Relaxed structures from a DFT study of Te on Si's site at the single Shockley stacking fault (3,1) on (0001) in SiC (P63mc); 4H polytype

They can include metastable forms, forms that only their symmetry keeps from distorting, and reference structures, such as a clean host or a free molecule. Many lattices were held, and may come from another functional. Learned potentials proposed many of the starting structures, and made any amorphous part.

A periodic cell with the fault and a point defect at one site (144 C, 143 Si and 1 Te atoms), relaxed in r2SCAN:
288
Lattice="9.2277 -5.3276 0 0 10.6552 0 -1.538 -0.8879 30.2142" pbc="T T T"
Si 4.613 -2.663 0.001
Si 7.689 -2.663 0.001
Si 0 0.001 0.002
Si 3.075 0.001 0.002
Si 6.151 0.001 0.001
Si 1.538 2.665 0.001
Si 4.613 2.665 0.001
Si 7.689 2.665 0.001
Si -0.001 5.328 0.002
Si 3.075 5.328 0.001
Si 6.151 5.328 0.001
Si 1.538 7.992 0.002
C 4.615 -2.662 1.894
C 7.691 -2.662 1.894
C 0.001 0.001 1.894
C 3.077 0.001 1.894
C 6.153 0.002 1.894
C 1.539 2.665 1.894
C 4.615 2.665 1.894
C 7.691 2.665 1.894
C 0.001 5.329 1.894
C 3.077 5.329 1.894
C 6.153 5.329 1.894
C 1.539 7.993 1.894
Si 7.691 -4.438 2.516
Si 3.077 -1.774 2.516
Si 6.153 -1.774 2.516
Si 1.539 0.89 2.516
Si 4.615 0.89 2.516
Si 7.691 0.889 2.516
Si 0.001 3.553 2.516
Si 3.077 3.553 2.516
Si 6.153 3.553 2.516
Si 1.539 6.217 2.516
Si 4.615 6.217 2.516
Si 0.001 8.881 2.516
C 7.692 -4.438 4.402
C 3.078 -1.774 4.403
C 6.154 -1.774 4.402
C 1.54 0.89 4.403
C 4.616 0.89 4.403
C 7.692 0.89 4.402
C 0.002 3.553 4.402
C 3.078 3.553 4.403
C 6.154 3.553 4.402
C 1.54 6.217 4.402
C 4.616 6.217 4.402
C 0.002 8.881 4.402
Si 6.154 -3.55 5.03
Si 1.54 -0.886 5.032
Si 4.616 -0.886 5.032
Si 7.692 -0.886 5.031
Si 0.002 1.778 5.032
Si 3.078 1.778 5.033
Si 6.154 1.778 5.032
Si 1.54 4.442 5.032
Si 4.616 4.442 5.032
Si 7.692 4.442 5.031
Si 0.002 7.105 5.03
Si 3.078 7.106 5.031
C 6.155 -3.55 6.921
C 1.541 -0.885 6.925
C 4.617 -0.886 6.925
C 7.693 -0.886 6.924
C 0.003 1.778 6.925
C 3.079 1.778 6.927
C 6.155 1.778 6.925
C 1.541 4.443 6.925
C 4.617 4.442 6.924
C 7.693 4.442 6.923
C 0.003 7.106 6.921
C 3.079 7.106 6.924
Si 7.692 -4.437 7.545
Si 3.079 -1.773 7.547
Si 6.156 -1.775 7.545
Si 1.541 0.89 7.548
Si 4.618 0.89 7.547
Si 7.695 0.891 7.545
Si 0.003 3.554 7.547
Si 3.079 3.555 7.546
Si 6.156 3.555 7.546
Si 1.541 6.22 7.545
Si 4.618 6.219 7.545
Si 0.003 8.881 7.545
C 7.692 -4.436 9.431
C 3.081 -1.772 9.435
C 6.159 -1.775 9.43
C 1.541 0.89 9.439
C 4.621 0.89 9.437
C 7.699 0.891 9.431
C 0.006 3.555 9.435
C 3.081 3.558 9.436
C 6.158 3.556 9.433
C 1.542 6.222 9.431
C 4.621 6.222 9.431
C 0.004 8.88 9.431
Si 4.621 -2.658 10.067
Si 7.697 -2.662 10.067
Si -0.003 -0.002 10.058
Si 3.082 0.001 10.063
Si 6.167 -0.002 10.056
Si 1.542 2.669 10.063
Si 4.623 2.67 10.059
Si 7.695 2.666 10.066
Si 0.008 5.332 10.067
Si 3.082 5.342 10.056
Si 6.156 5.332 10.066
Si 1.543 7.997 10.067
C -0.011 -0.006 11.948
C 6.178 -0.004 11.944
C 3.085 5.352 11.945
C 4.624 -2.653 11.96
C 7.701 -2.662 11.96
C 3.085 0.006 11.967
C 1.546 2.67 11.967
C 4.627 2.672 11.96
C 7.696 2.665 11.959
C 0.014 5.332 11.96
C 6.156 5.333 11.959
C 1.545 8.001 11.96
Si 1.518 0.878 12.533
Si 4.648 0.884 12.529
Si 3.089 3.583 12.531
Si 7.687 -4.435 12.588
Si 3.083 -1.775 12.59
Si 6.166 -1.776 12.586
Si 7.706 0.891 12.587
Si 0.003 3.559 12.59
Si 6.166 3.56 12.589
Si 1.544 6.229 12.586
Si 4.625 6.229 12.587
Si 0.002 8.875 12.588
C 1.37 0.793 14.432
C 4.781 0.822 14.424
C 3.1 3.726 14.426
C 7.669 -4.44 14.474
C 3.082 -1.765 14.479
C 6.175 -1.78 14.473
C 7.72 0.884 14.473
C 0.011 3.553 14.479
C 6.161 3.558 14.476
C 1.546 6.239 14.472
C 4.624 6.244 14.473
C -0.011 8.863 14.475
Si 6.153 -3.545 15.105
Si 1.515 -0.953 15.12
Si 4.643 -0.941 15.117
Si 7.697 -0.882 15.108
Si -0.07 1.79 15.12
Te 3.066 1.766 15.07
Si 6.231 1.796 15.115
Si 7.697 4.445 15.109
Si 1.506 4.492 15.117
Si 4.669 4.498 15.116
Si 0.007 7.102 15.105
Si 3.083 7.108 15.108
C 6.15 -3.55 16.994
C 1.532 -0.892 17
C 4.616 -0.887 16.997
C 7.69 -0.887 16.996
C -0.007 1.775 17
C 6.155 1.777 16.996
C 1.539 4.442 16.997
C 4.615 4.444 16.996
C 7.689 4.44 16.996
C 0.001 7.103 16.994
C 3.076 7.105 16.996
C 3.07 1.775 17.134
Si 4.614 -2.669 17.626
Si 7.678 -2.661 17.63
Si -0.008 -0.003 17.627
Si 6.154 -0.002 17.626
Si 7.696 2.667 17.626
Si -0.006 5.331 17.626
Si 3.075 5.332 17.626
Si 6.157 5.333 17.626
Si 1.534 7.982 17.63
Si 3.073 -0.05 17.657
Si 1.492 2.688 17.658
Si 4.653 2.688 17.657
C 4.607 -2.667 19.521
C 7.681 -2.666 19.523
C -0.007 -0.003 19.523
C 3.068 -0.01 19.535
C 6.144 -0.003 19.521
C 1.524 2.664 19.536
C 4.611 2.663 19.534
C 7.684 2.661 19.521
C -0.008 5.325 19.521
C 3.069 5.324 19.522
C 6.145 5.326 19.521
C 1.531 7.987 19.523
Si 6.144 -3.554 20.151
Si 1.526 -0.896 20.157
Si 4.612 -0.895 20.157
Si 7.683 -0.891 20.151
Si -0.014 1.771 20.158
Si 3.068 1.772 20.156
Si 6.151 1.771 20.156
Si 1.53 4.443 20.157
Si 4.608 4.443 20.156
Si 7.682 4.437 20.151
Si -0.007 7.1 20.151
Si 3.069 7.101 20.151
C 6.145 -3.554 22.045
C 1.53 -0.891 22.048
C 4.609 -0.891 22.047
C 7.684 -0.89 22.045
C -0.008 1.773 22.048
C 3.069 1.773 22.046
C 6.146 1.773 22.047
C 1.532 4.439 22.047
C 4.607 4.438 22.046
C 7.682 4.437 22.045
C -0.007 7.101 22.045
C 3.069 7.101 22.045
Si 4.608 -2.667 22.669
Si 7.682 -2.666 22.669
Si -0.008 -0.003 22.67
Si 3.07 -0.003 22.669
Si 6.147 -0.003 22.67
Si 1.531 2.662 22.669
Si 4.609 2.662 22.669
Si 7.684 2.662 22.669
Si -0.007 5.326 22.669
Si 3.07 5.327 22.67
Si 6.146 5.326 22.669
Si 1.531 7.988 22.67
C 4.609 -2.665 24.555
C 7.684 -2.665 24.555
C -0.005 -0.002 24.556
C 3.071 -0.001 24.555
C 6.147 -0.002 24.556
C 1.533 2.662 24.555
C 4.609 2.662 24.555
C 7.685 2.662 24.555
C -0.005 5.326 24.555
C 3.071 5.326 24.556
C 6.147 5.326 24.555
C 1.533 7.99 24.556
Si 7.685 -4.441 25.185
Si 3.071 -1.777 25.185
Si 6.147 -1.777 25.185
Si 1.533 0.887 25.185
Si 4.609 0.887 25.185
Si 7.685 0.887 25.185
Si -0.005 3.551 25.185
Si 3.071 3.551 25.185
Si 6.147 3.551 25.185
Si 1.533 6.214 25.185
Si 4.609 6.214 25.185
Si -0.005 8.878 25.185
C 7.687 -4.44 27.077
C 3.073 -1.776 27.078
C 6.149 -1.776 27.078
C 1.535 0.887 27.077
C 4.611 0.887 27.077
C 7.687 0.887 27.078
C -0.003 3.551 27.077
C 3.073 3.551 27.077
C 6.149 3.551 27.077
C 1.535 6.215 27.078
C 4.611 6.215 27.078
C -0.003 8.879 27.078
Si 4.611 -2.664 27.7
Si 7.687 -2.664 27.7
Si -0.003 0 27.7
Si 3.073 0 27.7
Si 6.149 0 27.7
Si 1.535 2.663 27.699
Si 4.611 2.663 27.7
Si 7.687 2.663 27.7
Si -0.002 5.327 27.7
Si 3.073 5.327 27.7
Si 6.149 5.327 27.7
Si 1.535 7.991 27.7
C 4.613 -2.663 29.587
C 7.689 -2.663 29.586
C -0.001 0.001 29.586
C 3.075 0.001 29.586
C 6.151 0.001 29.586
C 1.537 2.664 29.586
C 4.613 2.664 29.586
C 7.689 2.664 29.587
C -0.001 5.328 29.586
C 3.075 5.328 29.586
C 6.151 5.328 29.586
C 1.537 7.992 29.586

A periodic cell with the fault and a point defect at one site (144 C, 143 Si and 1 Te atoms), relaxed in r2SCAN:
288
Lattice="9.2277 -5.3276 0 0 10.6552 0 -1.538 -0.8879 30.2142" pbc="T T T"
Si 4.614 -2.664 0
Si 7.69 -2.664 0
Si 0 0 0
Si 3.076 0 0
Si 6.152 0 0
Si 1.538 2.664 0
Si 4.614 2.663 0
Si 7.69 2.663 0
Si 0 5.327 0
Si 3.076 5.327 0
Si 6.152 5.327 0
Si 1.538 7.991 0
C 4.612 -2.663 1.891
C 7.687 -2.663 1.891
C -0.002 0.001 1.891
C 3.074 0.001 1.891
C 6.149 0.001 1.891
C 1.536 2.665 1.892
C 4.611 2.664 1.891
C 7.687 2.665 1.891
C -0.002 5.328 1.891
C 3.073 5.328 1.891
C 6.15 5.328 1.891
C 1.536 7.992 1.891
Si 7.687 -4.439 2.512
Si 3.073 -1.775 2.512
Si 6.149 -1.775 2.512
Si 1.535 0.889 2.513
Si 4.611 0.889 2.513
Si 7.687 0.889 2.512
Si -0.003 3.553 2.513
Si 3.073 3.552 2.513
Si 6.149 3.553 2.512
Si 1.535 6.216 2.512
Si 4.611 6.216 2.512
Si -0.003 8.88 2.512
C 7.684 -4.438 4.397
C 3.07 -1.774 4.397
C 6.146 -1.774 4.397
C 1.532 0.889 4.398
C 4.608 0.889 4.398
C 7.683 0.889 4.397
C -0.006 3.553 4.398
C 3.07 3.553 4.398
C 6.146 3.553 4.397
C 1.532 6.217 4.397
C 4.608 6.217 4.397
C -0.006 8.881 4.397
Si 6.145 -3.549 5.024
Si 1.532 -0.887 5.026
Si 4.608 -0.887 5.026
Si 7.683 -0.886 5.027
Si -0.006 1.778 5.027
Si 3.069 1.777 5.027
Si 6.146 1.778 5.026
Si 1.531 4.441 5.027
Si 4.608 4.441 5.026
Si 7.683 4.441 5.026
Si -0.008 7.105 5.024
Si 3.069 7.105 5.025
C 6.142 -3.546 6.914
C 1.529 -0.886 6.918
C 4.605 -0.886 6.918
C 7.681 -0.885 6.919
C -0.009 1.779 6.918
C 3.067 1.779 6.919
C 6.144 1.779 6.918
C 1.529 4.443 6.918
C 4.606 4.443 6.918
C 7.681 4.443 6.917
C -0.011 7.106 6.914
C 3.067 7.106 6.916
Si 7.677 -4.435 7.536
Si 3.067 -1.774 7.539
Si 6.143 -1.772 7.542
Si 1.528 0.89 7.54
Si 4.606 0.89 7.538
Si 7.681 0.891 7.542
Si -0.009 3.555 7.541
Si 3.067 3.556 7.54
Si 6.144 3.555 7.54
Si 1.526 6.221 7.535
Si 4.607 6.221 7.537
Si -0.01 8.88 7.537
C 7.673 -4.432 9.418
C 3.067 -1.773 9.426
C 6.143 -1.77 9.429
C 1.525 0.89 9.427
C 4.606 0.892 9.423
C 7.68 0.891 9.429
C -0.01 3.557 9.429
C 3.067 3.56 9.427
C 6.144 3.557 9.426
C 1.522 6.225 9.418
C 4.607 6.225 9.42
C -0.013 8.879 9.42
Si -0.026 -0.002 10.038
Si 3.07 0.001 10.049
Si 4.609 2.667 10.049
Si 3.064 5.35 10.038
Si 4.606 -2.657 10.06
Si 7.679 -2.66 10.06
Si 6.143 0.005 10.061
Si 1.528 2.669 10.053
Si 7.68 2.666 10.06
Si -0.009 5.334 10.06
Si 6.139 5.333 10.057
Si 1.526 7.999 10.057
C -0.042 -0.008 11.917
C 3.071 -0.001 11.941
C 4.612 2.669 11.942
C 3.062 5.368 11.917
C 4.608 -2.653 11.954
C 7.68 -2.66 11.954
C 6.14 0.007 11.957
C 1.536 2.665 11.955
C 7.677 2.663 11.954
C -0.008 5.335 11.954
C 6.136 5.333 11.952
C 1.526 8.003 11.952
Si 1.504 0.853 12.5
Si 3.089 3.599 12.5
Si 7.672 -4.435 12.579
Si 3.067 -1.772 12.58
Si 6.145 -1.767 12.585
Si 4.599 0.897 12.572
Si 7.679 0.89 12.585
Si -0.01 3.558 12.576
Si 6.144 3.558 12.58
Si 1.525 6.23 12.579
Si 4.605 6.23 12.577
Si -0.017 8.881 12.577
C 1.366 0.706 14.337
C 3.148 3.793 14.337
C 7.667 -4.437 14.472
C 3.077 -1.781 14.471
C 6.151 -1.762 14.475
C 4.626 0.882 14.469
C 7.679 0.884 14.475
C -0.004 3.556 14.458
C 6.158 3.556 14.471
C 1.525 6.236 14.472
C 4.624 6.258 14.471
C -0.031 8.851 14.471
Si 6.152 -3.53 15.102
Si 1.514 -0.969 15.088
Si 4.607 -0.895 15.112
Si 7.688 -0.885 15.097
Si -0.021 1.781 15.103
Si 6.155 1.787 15.112
Si 7.69 4.441 15.104
Si 1.524 4.457 15.104
Si 4.673 4.504 15.088
Si -0.017 7.095 15.102
Si 3.076 7.105 15.104
Te 2.795 1.94 15.213
C 6.164 -3.555 16.992
C 1.554 -0.892 16.989
C 4.63 -0.901 17.001
C 7.705 -0.895 16.993
C 0.008 1.756 17
C 6.173 1.772 17.001
C 1.561 4.446 17
C 4.627 4.431 16.989
C 7.701 4.434 16.994
C 0.011 7.098 16.992
C 3.088 7.099 16.994
C 3.16 1.729 17.263
Si 4.63 -2.676 17.626
Si 7.701 -2.673 17.629
Si 0.009 -0.009 17.632
Si 6.166 -0.006 17.632
Si 1.535 2.667 17.64
Si 7.71 2.659 17.626
Si 0.016 5.325 17.629
Si 3.09 5.327 17.632
Si 6.169 5.327 17.627
Si 1.549 7.98 17.627
Si 3.107 -0.061 17.692
Si 4.684 2.671 17.692
C 4.627 -2.672 19.522
C 7.701 -2.667 19.523
C 0.015 -0.007 19.527
C 6.161 -0.004 19.527
C 1.541 2.664 19.541
C 7.705 2.659 19.522
C 0.01 5.322 19.523
C 3.091 5.321 19.527
C 6.166 5.325 19.522
C 1.549 7.983 19.522
C 3.083 -0.029 19.565
C 4.645 2.675 19.566
Si 6.165 -3.556 20.152
Si 1.542 -0.904 20.171
Si 4.63 -0.901 20.168
Si 7.701 -0.893 20.153
Si 0.01 1.771 20.159
Si 3.087 1.771 20.157
Si 6.173 1.771 20.168
Si 1.548 4.436 20.159
Si 4.631 4.446 20.171
Si 7.702 4.435 20.153
Si 0.012 7.096 20.152
Si 3.087 7.097 20.153
C 6.161 -3.556 22.046
C 7.699 -0.893 22.047
C 7.697 4.435 22.047
C 0.009 7.098 22.046
C 3.084 7.101 22.047
C 1.541 -0.896 22.058
C 4.627 -0.895 22.056
C 0.007 1.769 22.051
C 3.086 1.771 22.051
C 6.165 1.769 22.056
C 1.547 4.438 22.051
C 4.623 4.441 22.058
Si 4.623 -2.67 22.673
Si 7.698 -2.668 22.671
Si 0.005 -0.005 22.675
Si 3.084 -0.005 22.672
Si 6.163 -0.006 22.676
Si 1.546 2.66 22.67
Si 4.623 2.66 22.672
Si 7.7 2.659 22.673
Si 0.008 5.323 22.671
Si 3.083 5.326 22.675
Si 6.161 5.325 22.674
Si 1.545 7.985 22.674
C 4.62 -2.668 24.558
C 7.695 -2.667 24.557
C 0.005 -0.003 24.559
C 3.082 -0.004 24.558
C 6.158 -0.004 24.56
C 1.544 2.661 24.557
C 4.62 2.661 24.558
C 7.697 2.661 24.558
C 0.005 5.325 24.557
C 3.081 5.326 24.559
C 6.159 5.326 24.559
C 1.544 7.987 24.559
Si 7.695 -4.442 25.188
Si 3.081 -1.779 25.187
Si 6.157 -1.779 25.187
Si 1.543 0.885 25.186
Si 4.619 0.885 25.187
Si 7.696 0.885 25.187
Si 0.005 3.549 25.186
Si 3.081 3.549 25.186
Si 6.158 3.549 25.187
Si 1.543 6.212 25.188
Si 4.619 6.212 25.188
Si 0.006 8.877 25.188
C 7.693 -4.441 27.079
C 3.079 -1.778 27.078
C 6.155 -1.778 27.079
C 1.541 0.886 27.078
C 4.617 0.886 27.078
C 7.693 0.886 27.079
C 0.003 3.55 27.078
C 3.079 3.55 27.078
C 6.155 3.55 27.078
C 1.541 6.213 27.079
C 4.617 6.213 27.079
C 0.003 8.878 27.079
Si 4.616 -2.666 27.7
Si 7.692 -2.665 27.7
Si 0.003 -0.002 27.7
Si 3.078 -0.002 27.7
Si 6.154 -0.002 27.7
Si 1.541 2.662 27.699
Si 4.616 2.662 27.7
Si 7.693 2.662 27.7
Si 0.002 5.326 27.7
Si 3.078 5.325 27.7
Si 6.155 5.326 27.7
Si 1.541 7.99 27.7
C 4.614 -2.664 29.586
C 7.69 -2.664 29.586
C 0.001 0 29.586
C 3.076 0 29.585
C 6.152 0 29.585
C 1.538 2.663 29.585
C 4.614 2.663 29.585
C 7.69 2.663 29.586
C 0 5.327 29.586
C 3.076 5.327 29.586
C 6.153 5.327 29.586
C 1.539 7.991 29.586

A periodic cell with the fault and a point defect at one site (144 C, 143 Si and 1 Te atoms), relaxed in r2SCAN:
288
Lattice="9.2277 -5.3276 0 0 10.6552 0 -1.538 -0.8879 30.2142" pbc="T T T"
Si 7.686 -2.667 0.007
Si 3.072 -0.003 0.006
Si 6.148 -0.003 0.007
Si 9.224 -0.003 0.007
Si 1.535 2.661 0.006
Si 4.61 2.661 0.007
Si 7.686 2.661 0.007
Si 3.072 5.324 0.007
Si 6.148 5.324 0.007
Si 9.224 5.324 0.006
Si 1.534 7.988 0.007
Si 4.61 7.988 0.007
C 4.614 -2.665 1.897
C 7.69 -2.665 1.897
C 0 -0.001 1.897
C 3.076 -0.002 1.897
C 6.152 -0.001 1.898
C 1.538 2.662 1.897
C 4.614 2.662 1.897
C 7.69 2.662 1.897
C 0 5.326 1.897
C 3.076 5.326 1.898
C 6.152 5.326 1.897
C 1.538 7.99 1.897
Si 7.69 -4.441 2.519
Si 3.076 -1.777 2.519
Si 6.152 -1.777 2.519
Si 1.538 0.887 2.519
Si 4.614 0.887 2.519
Si 7.69 0.887 2.519
Si 0 3.55 2.519
Si 3.076 3.55 2.519
Si 6.152 3.55 2.519
Si 1.538 6.214 2.519
Si 4.614 6.214 2.519
Si 0 8.878 2.519
C 7.693 -4.44 4.403
C 3.079 -1.775 4.403
C 6.155 -1.776 4.403
C 1.541 0.888 4.403
C 4.617 0.888 4.403
C 7.693 0.888 4.403
C 0.004 3.552 4.403
C 3.079 3.552 4.403
C 6.155 3.552 4.403
C 1.541 6.216 4.403
C 4.617 6.216 4.403
C 0.003 8.88 4.403
Si 6.156 -3.551 5.032
Si 1.542 -0.888 5.032
Si 4.618 -0.887 5.032
Si 7.694 -0.887 5.032
Si 0.004 1.776 5.032
Si 3.08 1.776 5.033
Si 6.155 1.777 5.032
Si 1.542 4.44 5.032
Si 4.618 4.44 5.032
Si 7.693 4.44 5.032
Si 0.004 7.104 5.032
Si 3.08 7.104 5.032
C 6.158 -3.55 6.922
C 1.544 -0.886 6.923
C 4.62 -0.885 6.922
C 7.697 -0.886 6.921
C 0.006 1.778 6.923
C 3.082 1.778 6.923
C 6.158 1.778 6.921
C 1.545 4.441 6.922
C 4.62 4.441 6.921
C 7.696 4.441 6.923
C 0.007 7.105 6.922
C 3.083 7.106 6.921
Si 7.696 -4.437 7.545
Si 3.083 -1.774 7.545
Si 6.159 -1.773 7.543
Si 1.545 0.89 7.544
Si 4.621 0.891 7.545
Si 7.696 0.89 7.543
Si 0.007 3.554 7.545
Si 3.083 3.554 7.545
Si 6.158 3.554 7.545
Si 1.546 6.218 7.543
Si 4.621 6.217 7.543
Si 0.007 8.881 7.545
C 7.699 -4.436 9.429
C 3.088 -1.772 9.429
C 6.163 -1.771 9.426
C 1.548 0.892 9.428
C 4.624 0.893 9.431
C 7.698 0.893 9.426
C 0.011 3.558 9.429
C 3.087 3.556 9.431
C 6.16 3.555 9.429
C 1.55 6.221 9.426
C 4.623 6.218 9.426
C 0.01 8.883 9.429
Si 4.629 -2.663 10.053
Si 7.7 -2.658 10.057
Si 0.01 0.004 10.057
Si 3.087 0.006 10.058
Si 6.162 0.004 10.06
Si 1.55 2.669 10.058
Si 4.624 2.668 10.063
Si 7.698 2.668 10.057
Si 0.01 5.338 10.053
Si 3.086 5.332 10.06
Si 6.161 5.331 10.057
Si 1.549 7.996 10.057
C 4.639 -2.665 11.939
C 7.706 -2.655 11.947
C 0.012 0.006 11.948
C 3.09 0.007 11.949
C 1.552 2.671 11.949
C 7.699 2.67 11.948
C 0.012 5.348 11.939
C 6.162 5.331 11.948
C 1.554 8 11.947
C 6.165 0.005 11.953
C 4.626 2.67 11.957
C 3.088 5.335 11.953
Si 7.698 -4.435 12.564
Si 3.107 -1.776 12.553
Si 6.169 -1.772 12.575
Si 1.551 0.894 12.569
Si 4.627 0.893 12.579
Si 7.701 0.897 12.576
Si 0.017 3.577 12.553
Si 3.088 3.56 12.579
Si 6.165 3.558 12.578
Si 1.551 6.226 12.575
Si 4.629 6.219 12.576
Si 0.009 8.883 12.564
C 7.695 -4.432 14.449
C 3.125 -1.783 14.423
C 0.019 3.597 14.423
C 0.01 8.879 14.449
C 6.172 -1.771 14.466
C 1.542 0.89 14.465
C 4.628 0.894 14.467
C 7.7 0.901 14.465
C 3.089 3.56 14.467
C 6.169 3.561 14.47
C 1.553 6.23 14.466
C 4.631 6.217 14.465
Si 1.578 -0.928 15.008
Si -0.014 1.829 15.008
Si 6.165 -3.545 15.093
Si 4.636 -0.883 15.089
Si 7.703 -0.873 15.089
Si 3.089 1.783 15.088
Si 6.162 1.786 15.097
Si 4.629 4.443 15.097
Si 1.554 4.455 15.089
Si 7.713 4.452 15.08
Si 0.013 7.11 15.093
Si 3.096 7.107 15.089
C 1.718 -1.092 16.833
C -0.086 2.034 16.833
C 6.147 -3.549 16.989
C 4.638 -0.885 16.985
C 7.677 -0.837 16.985
C 3.08 1.778 16.969
C 6.158 1.794 16.99
C 4.633 4.435 16.99
C 7.692 4.44 16.983
C 1.553 4.458 16.985
C 0.001 7.097 16.989
C 3.114 7.067 16.985
Si 4.616 -2.664 17.619
Si 7.632 -2.594 17.6
Si 3.086 -0.002 17.612
Si 6.15 0.024 17.617
Si 1.542 2.673 17.612
Si 4.617 2.665 17.609
Si 7.7 2.664 17.631
Si 0.002 5.329 17.619
Si 3.097 5.314 17.617
Si 6.158 5.336 17.631
Si 1.57 7.906 17.6
Te 0.3 0.173 17.712
C 4.604 -2.672 19.518
C 7.676 -2.668 19.51
C 3.055 -0.021 19.517
C 6.137 -0.005 19.515
C 1.509 2.656 19.517
C 4.598 2.654 19.512
C 7.676 2.656 19.529
C -0.012 5.323 19.518
C 3.065 5.317 19.515
C 6.139 5.319 19.529
C 1.528 7.982 19.51
C -0.06 -0.035 19.778
Si 4.603 -0.898 20.15
Si 7.676 -0.889 20.148
Si 3.055 1.763 20.14
Si 6.133 1.764 20.149
Si 1.524 4.435 20.15
Si 4.594 4.429 20.15
Si 3.068 7.092 20.148
Si 6.139 -3.558 20.154
Si 1.548 -0.923 20.219
Si -0.026 1.802 20.219
Si 7.623 4.401 20.222
Si -0.012 7.095 20.154
C 4.601 -0.898 22.047
C 7.675 -0.895 22.045
C 3.057 1.765 22.042
C 6.134 1.764 22.046
C 1.523 4.434 22.047
C 4.595 4.43 22.046
C 3.063 7.093 22.045
C 6.14 -3.562 22.051
C 1.533 -0.907 22.088
C -0.019 1.781 22.088
C 7.649 4.416 22.098
C -0.015 7.098 22.051
Si 4.6 -2.673 22.673
Si 7.668 -2.664 22.688
Si -0.022 -0.013 22.686
Si 3.07 -0.007 22.684
Si 6.137 -0.009 22.672
Si 7.668 2.644 22.692
Si 1.529 2.662 22.684
Si 4.597 2.654 22.669
Si -0.014 5.32 22.672
Si 3.061 5.319 22.672
Si 6.124 5.318 22.692
Si 1.527 7.972 22.688
C 4.6 -2.671 24.56
C 7.673 -2.669 24.569
C -0.014 -0.008 24.569
C 3.067 -0.005 24.566
C 6.14 -0.008 24.56
C 7.677 2.649 24.572
C 1.529 2.658 24.566
C 4.602 2.656 24.558
C -0.013 5.319 24.56
C 3.063 5.32 24.56
C 6.133 5.323 24.572
C 1.526 7.979 24.569
Si 7.675 -4.446 25.196
Si 3.064 -1.783 25.193
Si 6.137 -1.782 25.195
Si 1.527 0.881 25.194
Si 4.604 0.882 25.193
Si 7.678 0.876 25.196
Si -0.012 3.545 25.193
Si 3.067 3.546 25.193
Si 6.139 3.544 25.194
Si 1.526 6.205 25.195
Si 4.598 6.211 25.196
Si -0.012 8.869 25.196
C 7.681 -4.445 27.086
C 3.067 -1.781 27.084
C 6.142 -1.781 27.085
C 1.53 0.882 27.085
C 4.607 0.883 27.084
C 7.682 0.879 27.087
C -0.008 3.546 27.084
C 3.069 3.547 27.084
C 6.143 3.546 27.085
C 1.529 6.208 27.085
C 4.603 6.211 27.087
C -0.008 8.873 27.086
Si 4.605 -2.669 27.708
Si 7.681 -2.669 27.707
Si -0.008 -0.006 27.707
Si 3.069 -0.005 27.706
Si 6.144 -0.006 27.708
Si 1.531 2.659 27.706
Si 4.607 2.659 27.707
Si 7.682 2.657 27.707
Si -0.008 5.321 27.708
Si 3.068 5.322 27.708
Si 6.143 5.322 27.707
Si 1.53 7.985 27.707
C 4.61 -2.667 29.592
C 7.686 -2.667 29.591
C -0.004 -0.004 29.591
C 3.072 -0.004 29.591
C 6.147 -0.004 29.592
C 1.534 2.66 29.591
C 4.61 2.66 29.592
C 7.686 2.66 29.591
C -0.004 5.324 29.592
C 3.072 5.324 29.592
C 6.148 5.324 29.591
C 1.534 7.987 29.591
